Relaxed surfaces of MnNb7Se14 (P-6)

Miller indices refer to the conventional cell with roughly a = 9.2 Å, c = 6.7 Å. A slab's termination, or an adsorbate's site, needn't be the most stable one. Unless it was free, the lattice is the bulk crystal's, which may come from another functional.

A (0001) slab (4 Mn, 28 Nb and 56 Se atoms), relaxed in r2SCAN+rVV10 with the first 44 atoms held:
88
Lattice="9.1765 0 0 0.0123 15.8817 0 0 0 26.8467" pbc="T T F"
Se 5.9 6.407 10.732
Se 2.603 7.563 10.73
Se 1.318 14.348 10.732
Se 7.198 15.504 10.73
Se 3.942 0.761 10.767
Se 0.678 1.902 10.753
Se 6.571 3.041 10.771
Se 3.276 4.149 10.79
Se 9.178 5.296 10.754
Se 8.537 8.701 10.767
Se 5.272 9.843 10.753
Se 1.989 10.982 10.771
Se 7.871 12.089 10.79
Se 4.596 13.237 10.754
Mn 4.579 7.933 12.545
Mn 9.173 15.874 12.545
Se 3.942 0.761 14.324
Se 0.678 1.902 14.338
Se 6.571 3.041 14.32
Se 3.276 4.149 14.301
Se 9.178 5.296 14.337
Se 8.537 8.701 14.324
Se 5.272 9.843 14.338
Se 1.989 10.982 14.32
Se 7.871 12.089 14.301
Se 4.596 13.237 14.337
Se 5.9 6.407 14.359
Se 2.603 7.563 14.361
Se 1.318 14.348 14.359
Se 7.198 15.504 14.361
Nb -0.001 0.021 16.001
Nb 5.859 1.222 16.001
Nb 2.689 2.296 16.001
Nb 8.511 3.419 16.001
Nb 5.19 4.448 16.001
Nb 1.975 5.59 16.001
Nb 7.914 6.832 16.001
Nb 4.594 7.962 16.001
Nb 1.277 9.162 16.001
Nb 7.283 10.236 16.001
Nb 3.929 11.36 16.001
Nb 0.608 12.389 16.001
Nb 6.57 13.53 16.001
Nb 3.332 14.773 16.001
Se 3.935 0.759 7.407
Se 0.675 1.9 7.438
Se 6.573 3.035 7.408
Se 3.278 4.154 7.399
Se 0.005 5.292 7.415
Se 5.899 6.407 7.445
Se 8.529 8.7 7.407
Se 5.269 9.841 7.438
Se 1.991 10.976 7.408
Se 7.872 12.095 7.399
Se 4.599 13.233 7.415
Se 1.317 14.348 7.445
Se 2.603 7.562 7.451
Se 7.197 15.503 7.451
Nb 0.002 0.014 9.057
Nb 5.864 1.201 9.091
Nb 2.681 2.287 9.098
Nb 8.514 3.416 9.091
Nb 5.203 4.467 9.094
Nb 1.972 5.616 9.092
Nb 7.897 6.817 9.084
Nb 4.596 7.954 9.057
Nb 1.282 9.142 9.091
Nb 7.275 10.228 9.098
Nb 3.932 11.356 9.091
Nb 0.621 12.408 9.094
Nb 6.567 13.557 9.092
Nb 3.315 14.758 9.084
Se 3.933 0.765 17.687
Se 0.702 1.971 17.688
Se 6.57 3.033 17.692
Se 3.284 4.155 17.713
Se 0.003 5.297 17.674
Se 5.942 6.356 17.661
Se 2.539 7.552 17.659
Se 8.527 8.706 17.687
Se 5.296 9.912 17.688
Se 1.988 10.974 17.692
Se 7.878 12.095 17.713
Se 4.598 13.238 17.674
Se 1.36 14.297 17.661
Se 7.134 15.493 17.659
Mn 4.584 7.939 18.91
Mn 9.179 15.88 18.91
